Relaxed crystal structures

Zr2GeO2 (P-3m1), relaxed in r2SCAN:
{"group": "P-3m1", "cell": {"a": 3.631, "c": 6.517}, "sites": [["Zr", "2d", "1/3", "2/3", 0.2775], ["Ge", "1a", 0, 0, 0], ["O", "2d", "1/3", "2/3", 0.6178]]}

Zr2GeO2 (I4/mmm), relaxed in r2SCAN:
{"group": "I4/mmm", "cell": {"a": 3.568, "c": 11.555}, "sites": [["Zr", "4e", 0, 0, 0.3542], ["Ge", "2a", 0, 0, 0], ["O", "4d", 0, 0.5, 0.25]]}

Zr2GeO2 (Pmmn), relaxed in r2SCAN:
{"group": "Pmmn", "origin": 2, "cell": {"a": 3.671, "b": 3.696, "c": 21.373}, "sites": [["Zr", "2a", 0.25, 0.25, 0.0609], ["Zr", "2a", 0.75, 0.75, 0.1824], ["Zr", "2a", 0.25, 0.25, 0.3001], ["Zr", "2b", 0.25, 0.75, 0.4481], ["Ge", "2a", 0.75, 0.75, 0.3383], ["Ge", "2b", 0.75, 0.25, 0.4208], ["O", "2b", 0.25, 0.75, 0.0158], ["O", "2b", 0.25, 0.75, 0.1392], ["O", "2b", 0.75, 0.25, 0.106], ["O", "2b", 0.75, 0.25, 0.227]]}

Zr2GeO2 (Cmcm), relaxed in r2SCAN:
{"group": "Cmcm", "cell": {"a": 3.774, "b": 43.053, "c": 3.7}, "sites": [["Zr", "4c", 0, 0.2806, 0.25], ["Zr", "4c", 0.5, 0.3402, 0.75], ["Zr", "4c", 0.5, 0.4095, 0.25], ["Zr", "4c", 0, 0.4672, 0.75], ["Ge", "4c", 0, 0.4026, 0.75], ["Ge", "4c", 0.5, 0.4772, 0.25], ["O", "4c", 0, 0.2587, 0.75], ["O", "4c", 0, 0.3203, 0.75], ["O", "4c", 0.5, 0.3016, 0.25], ["O", "4c", 0.5, 0.3602, 0.25]]}

Zr2GeO2 (P-1), relaxed in r2SCAN:
{"group": "P-1", "cell": {"a": 5.315, "b": 5.321, "c": 42.248, "alpha": 88.85, "beta": 89.22, "gamma": 90.18}, "sites": [["Zr", "2i", 0.2317, 0.0414, 0.026], ["Zr", "2i", 0.6685, 0.5403, 0.0355], ["Zr", "2i", 0.1307, 0.4404, 0.0876], ["Zr", "2i", 0.5689, 0.9367, 0.0969], ["Zr", "2i", 0.0247, 0.0272, 0.1502], ["Zr", "2i", 0.4704, 0.5246, 0.1582], ["Zr", "2i", 0.913, 0.4206, 0.2143], ["Zr", "2i", 0.3842, 0.9202, 0.2184], ["Zr", "2i", 0.6518, 0.1589, 0.2842], ["Zr", "2i", 0.1449, 0.659, 0.2873], ["Zr", "2i", 0.1424, 0.1492, 0.3443], ["Zr", "2i", 0.6414, 0.65, 0.345], ["Zr", "2i", 0.3843, 0.3888, 0.4136], ["Zr", "2i", 0.8844, 0.8884, 0.4135], ["Zr", "2i", 0.8788, 0.3808, 0.4648], ["Zr", "2i", 0.3788, 0.8804, 0.4648], ["Ge", "2i", 0.1526, 0.1612, 0.278], ["Ge", "2i", 0.6452, 0.6592, 0.28], ["Ge", "2i", 0.6414, 0.1482, 0.354], ["Ge", "2i", 0.1403, 0.6478, 0.355], ["Ge", "2i", 0.8859, 0.3899, 0.3992], ["Ge", "2i", 0.386, 0.892, 0.3992], ["Ge", "2i", 0.3774, 0.3781, 0.4789], ["Ge", "2i", 0.8773, 0.8786, 0.4788], ["O", "2i", 0.5362, 0.2558, 0.0036], ["O", "2i", 0.9068, 0.8234, 0.0184], ["O", "2i", -0.0073, 0.3184, 0.0431], ["O", "2i", 0.3656, 0.7479, 0.0576], ["O", "2i", 0.4351, 0.234, 0.0654], ["O", "2i", 0.8096, 0.6645, 0.0796], ["O", "2i", 0.8879, 0.1651, 0.1057], ["O", "2i", 0.2709, 0.7209, 0.1184], ["O", "2i", 0.3315, 0.2341, 0.1282], ["O", "2i", 0.7152, 0.7936, 0.1405], ["O", "2i", 0.7762, 0.2813, 0.1695], ["O", "2i", 0.1844, 0.7405, 0.1784], ["O", "2i", 0.2208, 0.22, 0.1925], ["O", "2i", 0.6331, 0.6662, 0.2015], ["O", "2i", 0.6703, 0.1587, 0.2334], ["O", "2i", 0.1353, 0.6717, 0.2375]]}

Zr2GeO2 (Pmma), relaxed in r2SCAN:
{"group": "Pmma", "cell": {"a": 3.929, "b": 3.927, "c": 84.724}, "sites": [["Zr", "2e", 0.25, 0, 0.0162], ["Zr", "2f", 0.25, 0.5, 0.0487], ["Zr", "2f", 0.75, 0.5, 0.0811], ["Zr", "2e", 0.75, 0, 0.1136], ["Zr", "2e", 0.25, 0, 0.1461], ["Zr", "2f", 0.25, 0.5, 0.1785], ["Zr", "2f", 0.75, 0.5, 0.2111], ["Zr", "2e", 0.75, 0, 0.2438], ["Zr", "2e", 0.25, 0, 0.2765], ["Zr", "2f", 0.75, 0.5, 0.3066], ["Zr", "2f", 0.25, 0.5, 0.3386], ["Zr", "2e", 0.75, 0, 0.3653], ["Zr", "2e", 0.25, 0, 0.3979], ["Zr", "2f", 0.75, 0.5, 0.4244], ["Zr", "2f", 0.25, 0.5, 0.4572], ["Zr", "2e", 0.75, 0, 0.4836], ["Ge", "2f", 0.75, 0.5, 0.2743], ["Ge", "2e", 0.25, 0, 0.3103], ["Ge", "2e", 0.75, 0, 0.3332], ["Ge", "2f", 0.25, 0.5, 0.3707], ["Ge", "2f", 0.75, 0.5, 0.3923], ["Ge", "2e", 0.25, 0, 0.43], ["Ge", "2e", 0.75, 0, 0.4515], ["Ge", "2f", 0.25, 0.5, 0.4893], ["O", "2e", 0.75, 0, 0.0095], ["O", "2f", 0.25, 0.5, 0.023], ["O", "2e", 0.25, 0, 0.0419], ["O", "2f", 0.75, 0.5, 0.0554], ["O", "2f", 0.25, 0.5, 0.0744], ["O", "2e", 0.75, 0, 0.0879], ["O", "2f", 0.75, 0.5, 0.1069], ["O", "2e", 0.25, 0, 0.1204], ["O", "2e", 0.75, 0, 0.1393], ["O", "2f", 0.25, 0.5, 0.1528], ["O", "2e", 0.25, 0, 0.1718], ["O", "2f", 0.75, 0.5, 0.1853], ["O", "2f", 0.25, 0.5, 0.2043], ["O", "2e", 0.75, 0, 0.2182], ["O", "2f", 0.75, 0.5, 0.2363], ["O", "2e", 0.25, 0, 0.2513]]}

Zr2GeO2 (P-1), relaxed in r2SCAN:
{"group": "P-1", "cell": {"a": 5.347, "b": 5.401, "c": 41.524, "alpha": 88.29, "beta": 90.42, "gamma": 88.74}, "sites": [["Zr", "2i", 0.9551, 0.7475, 0.0272], ["Zr", "2i", 0.5455, 0.2489, 0.0267], ["Zr", "2i", 0.0542, 0.0734, 0.0935], ["Zr", "2i", 0.4644, 0.5714, 0.0941], ["Zr", "2i", 0.9662, 0.5685, 0.1478], ["Zr", "2i", 0.5555, 0.0694, 0.1472], ["Zr", "2i", 0.0781, 0.8849, 0.2138], ["Zr", "2i", 0.4936, 0.3783, 0.214], ["Zr", "2i", 0.8545, 0.173, 0.2795], ["Zr", "2i", 0.3663, 0.6741, 0.2851], ["Zr", "2i", 0.3647, 0.1611, 0.3431], ["Zr", "2i", 0.8673, 0.6626, 0.343], ["Zr", "2i", 0.6199, 0.8955, 0.4121], ["Zr", "2i", 0.1199, 0.3952, 0.4123], ["Zr", "2i", 0.1229, 0.8829, 0.4647], ["Zr", "2i", 0.6226, 0.3833, 0.4646], ["Ge", "2i", 0.3522, 0.1749, 0.2768], ["Ge", "2i", 0.8677, 0.6731, 0.2769], ["Ge", "2i", 0.8652, 0.16, 0.3519], ["Ge", "2i", 0.368, 0.6592, 0.3532], ["Ge", "2i", 0.1185, 0.8992, 0.3982], ["Ge", "2i", 0.6194, 0.398, 0.3982], ["Ge", "2i", 0.6238, 0.8802, 0.4783], ["Ge", "2i", 0.1235, 0.3796, 0.4785], ["O", "2i", 0.2417, 0.5168, 0.0062], ["O", "2i", 0.2602, 0.017, 0.0061], ["O", "2i", 0.6703, 0.5769, 0.0521], ["O", "2i", 0.8391, 0.0777, 0.0519], ["O", "2i", 0.3402, 0.243, 0.0685], ["O", "2i", 0.1717, 0.7431, 0.0689], ["O", "2i", 0.7668, 0.3013, 0.1144], ["O", "2i", 0.7466, 0.8069, 0.1143], ["O", "2i", 0.2502, 0.3368, 0.1265], ["O", "2i", 0.2673, 0.8378, 0.1275], ["O", "2i", 0.668, 0.4052, 0.171], ["O", "2i", 0.8359, 0.8938, 0.1735], ["O", "2i", 0.3403, 0.0813, 0.1905], ["O", "2i", 0.1536, 0.5507, 0.1899], ["O", "2i", 0.3924, 0.6964, 0.2352], ["O", "2i", 0.8224, 0.1668, 0.2296]]}

Zr2GeO2 (Amm2), relaxed in r2SCAN:
{"group": "Amm2", "cell": {"a": 3.659, "b": 3.666, "c": 32.129}, "sites": [["Zr", "2a", 0, 0, 0], ["Zr", "2b", 0.5, 0.5, 0.0775], ["Zr", "2a", 0, 0, 0.1563], ["Zr", "2b", 0.5, 0.5, 0.2317], ["Zr", "2b", 0.5, 0.5, 0.3247], ["Zr", "2a", 0, 0, 0.3856], ["Ge", "2a", 0, 0, 0.2914], ["Ge", "2b", 0.5, 0.5, 0.4091], ["Ge", "2b", 0.5, 0, 0.4614], ["O", "2a", 0, 0.5, 0.0395], ["O", "2b", 0.5, 0, 0.0417], ["O", "2a", 0, 0.5, 0.1182], ["O", "2b", 0.5, 0, 0.1201], ["O", "2a", 0, 0.5, 0.1971], ["O", "2b", 0.5, 0, 0.1984]]}

Zr2GeO2 (Cmcm), relaxed in r2SCAN:
{"group": "Cmcm", "cell": {"a": 3.705, "b": 167.338, "c": 3.707}, "sites": [["Zr", "4c", 0, 0.2577, 0.25], ["Zr", "4c", 0.5, 0.2732, 0.75], ["Zr", "4c", 0, 0.2887, 0.25], ["Zr", "4c", 0.5, 0.3041, 0.75], ["Zr", "4c", 0, 0.3196, 0.25], ["Zr", "4c", 0.5, 0.3351, 0.75], ["Zr", "4c", 0, 0.3507, 0.25], ["Zr", "4c", 0.5, 0.3662, 0.75], ["Zr", "4c", 0.5, 0.384, 0.25], ["Zr", "4c", 0, 0.3988, 0.75], ["Zr", "4c", 0, 0.4165, 0.25], ["Zr", "4c", 0.5, 0.4293, 0.75], ["Zr", "4c", 0.5, 0.4474, 0.25], ["Zr", "4c", 0, 0.4601, 0.75], ["Zr", "4c", 0, 0.4782, 0.25], ["Zr", "4c", 0.5, 0.4909, 0.75], ["Ge", "4c", 0, 0.3821, 0.75], ["Ge", "4c", 0.5, 0.4014, 0.25], ["Ge", "4c", 0.5, 0.4126, 0.75], ["Ge", "4c", 0, 0.433, 0.25], ["Ge", "4c", 0, 0.4436, 0.75], ["Ge", "4c", 0.5, 0.4639, 0.25], ["Ge", "4c", 0.5, 0.4744, 0.75], ["Ge", "4c", 0, 0.4948, 0.25], ["O", "4c", 0, 0.2518, 0.75], ["O", "4c", 0, 0.2673, 0.75], ["O", "4c", 0, 0.2827, 0.75], ["O", "4c", 0, 0.2982, 0.75], ["O", "4c", 0, 0.3137, 0.75], ["O", "4c", 0, 0.3293, 0.75], ["O", "4c", 0, 0.3449, 0.75], ["O", "4c", 0, 0.3608, 0.75], ["O", "4c", 0.5, 0.2637, 0.25], ["O", "4c", 0.5, 0.2791, 0.25], ["O", "4c", 0.5, 0.2946, 0.25], ["O", "4c", 0.5, 0.31, 0.25], ["O", "4c", 0.5, 0.3255, 0.25], ["O", "4c", 0.5, 0.3409, 0.25], ["O", "4c", 0.5, 0.3563, 0.25], ["O", "4c", 0.5, 0.3713, 0.25]]}

Zr2GeO2 (P21/m), no spin, relaxed in r2SCAN:
{"group": "P2_1/m", "cell": {"a": 3.853, "b": 3.666, "c": 83.804, "beta": 90.06}, "sites": [["Zr", "2e", 0.0696, 0.25, 0.0167], ["Zr", "2e", 0.5728, 0.75, 0.0459], ["Zr", "2e", 0.7121, 0.25, 0.0793], ["Zr", "2e", 0.2153, 0.75, 0.1085], ["Zr", "2e", 0.3546, 0.25, 0.1419], ["Zr", "2e", 0.8576, 0.75, 0.1711], ["Zr", "2e", -0.0008, 0.25, 0.2046], ["Zr", "2e", 0.5019, 0.75, 0.2342], ["Zr", "2e", 0.4956, 0.25, 0.27], ["Zr", "2e", -0.0045, 0.75, 0.2995], ["Zr", "2e", -0.0036, 0.25, 0.3341], ["Zr", "2e", 0.497, 0.75, 0.36], ["Zr", "2e", 0.4977, 0.25, 0.3954], ["Zr", "2e", -0.0017, 0.75, 0.4211], ["Zr", "2e", -0.0009, 0.25, 0.4566], ["Zr", "2e", 0.4996, 0.75, 0.4823], ["Ge", "2e", -0.0045, 0.75, 0.2663], ["Ge", "2e", 0.4956, 0.25, 0.3045], ["Ge", "2e", 0.4963, 0.75, 0.3269], ["Ge", "2e", -0.0028, 0.25, 0.3669], ["Ge", "2e", -0.0024, 0.75, 0.3883], ["Ge", "2e", 0.4985, 0.25, 0.4282], ["Ge", "2e", 0.4989, 0.75, 0.4494], ["Ge", "2e", -0.0002, 0.25, 0.4894], ["O", "2e", 0.1855, 0.75, 0.0056], ["O", "2e", 0.5806, 0.25, 0.0269], ["O", "2e", 0.0619, 0.75, 0.0357], ["O", "2e", 0.457, 0.25, 0.057], ["O", "2e", 0.8279, 0.75, 0.0682], ["O", "2e", 0.223, 0.25, 0.0895], ["O", "2e", 0.7044, 0.75, 0.0983], ["O", "2e", 0.0997, 0.25, 0.1196], ["O", "2e", 0.4697, 0.75, 0.1308], ["O", "2e", 0.8656, 0.25, 0.152], ["O", "2e", 0.3472, 0.75, 0.161], ["O", "2e", 0.7452, 0.25, 0.1822], ["O", "2e", 0.1083, 0.75, 0.1937], ["O", "2e", 0.51, 0.25, 0.2144], ["O", "2e", 0.0011, 0.75, 0.2244], ["O", "2e", 0.4955, 0.25, 0.2446]]}

Zr2GeO2 (P-1), relaxed in r2SCAN:
{"group": "P-1", "cell": {"a": 3.827, "b": 3.819, "c": 84.868, "alpha": 90.95, "beta": 91.38, "gamma": 89.59}, "sites": [["Zr", "2i", 0.2548, 0.9117, 0.016], ["Zr", "2i", 0.0857, 0.416, 0.0481], ["Zr", "2i", 0.5953, 0.2395, 0.0801], ["Zr", "2i", 0.4262, 0.7437, 0.1122], ["Zr", "2i", 0.9358, 0.5672, 0.1442], ["Zr", "2i", 0.7673, 0.0716, 0.1762], ["Zr", "2i", 0.2772, 0.895, 0.2082], ["Zr", "2i", 0.1184, 0.4041, 0.2404], ["Zr", "2i", 0.6283, 0.4173, 0.274], ["Zr", "2i", 0.1454, 0.9281, 0.3036], ["Zr", "2i", 0.6633, 0.9403, 0.337], ["Zr", "2i", 0.1771, 0.4498, 0.363], ["Zr", "2i", 0.6953, 0.4623, 0.3972], ["Zr", "2i", 0.209, 0.9717, 0.4229], ["Zr", "2i", 0.7272, 0.9843, 0.4572], ["Zr", "2i", 0.2409, 0.4937, 0.4828], ["Ge", "2i", 0.1271, 0.9162, 0.2711], ["Ge", "2i", 0.6478, 0.4297, 0.308], ["Ge", "2i", 0.1599, 0.4379, 0.3306], ["Ge", "2i", 0.6805, 0.9521, 0.3693], ["Ge", "2i", 0.1918, 0.9599, 0.3905], ["Ge", "2i", 0.7125, 0.4741, 0.4295], ["Ge", "2i", 0.2237, 0.4819, 0.4505], ["Ge", "2i", 0.7444, 0.9961, 0.4895], ["O", "2i", 0.7575, 0.8438, 0.007], ["O", "2i", 0.3252, 0.4076, 0.0251], ["O", "2i", 0.0154, 0.9201, 0.039], ["O", "2i", 0.583, 0.4839, 0.0571], ["O", "2i", 0.098, 0.1716, 0.071], ["O", "2i", 0.6656, 0.7353, 0.0891], ["O", "2i", 0.3559, 0.2479, 0.1031], ["O", "2i", 0.9235, 0.8116, 0.1212], ["O", "2i", 0.4385, 0.4994, 0.1351], ["O", "2i", 0.006, 0.0631, 0.1532], ["O", "2i", 0.697, 0.5757, 0.1672], ["O", "2i", 0.2647, 0.1392, 0.1852], ["O", "2i", 0.7796, 0.8277, 0.1993], ["O", "2i", 0.3468, 0.391, 0.2172], ["O", "2i", 0.0463, 0.9009, 0.2314], ["O", "2i", 0.6164, 0.4081, 0.249]]}

Zr2GeO2 (P-1), relaxed in r2SCAN:
{"group": "P-1", "cell": {"a": 3.823, "b": 3.832, "c": 42.744, "alpha": 91.27, "beta": 90.98, "gamma": 90.12}, "sites": [["Zr", "2i", 0.0065, 0.2583, 0.0339], ["Zr", "2i", 0.0402, 0.8, 0.2104], ["Zr", "2i", 0.0528, 0.3245, 0.2771], ["Zr", "2i", 0.0993, 0.7623, 0.5318], ["Zr", "2i", 0.3879, 0.0384, 0.4045], ["Zr", "2i", 0.4387, 0.4853, 0.6591], ["Zr", "2i", 0.4711, 0.7132, 0.8484], ["Zr", "2i", 0.4837, 0.2293, 0.9146], ["Ge", "2i", 0.0187, 0.2738, 0.0982], ["Ge", "2i", 0.0272, 0.7847, 0.1429], ["Ge", "2i", 0.4588, 0.6982, 0.7839], ["Ge", "2i", 0.496, 0.2448, 0.9789], ["O", "2i", 0.0496, 0.8138, 0.2601], ["O", "2i", 0.065, 0.574, 0.3231], ["O", "2i", 0.1161, 0.0213, 0.5776], ["O", "2i", 0.159, 0.251, 0.514], ["O", "2i", 0.3209, 0.527, 0.3867], ["O", "2i", 0.3724, 0.9739, 0.6413], ["O", "2i", 0.3899, 0.2973, 0.4503], ["O", "2i", 0.4436, 0.7376, 0.7051]]}
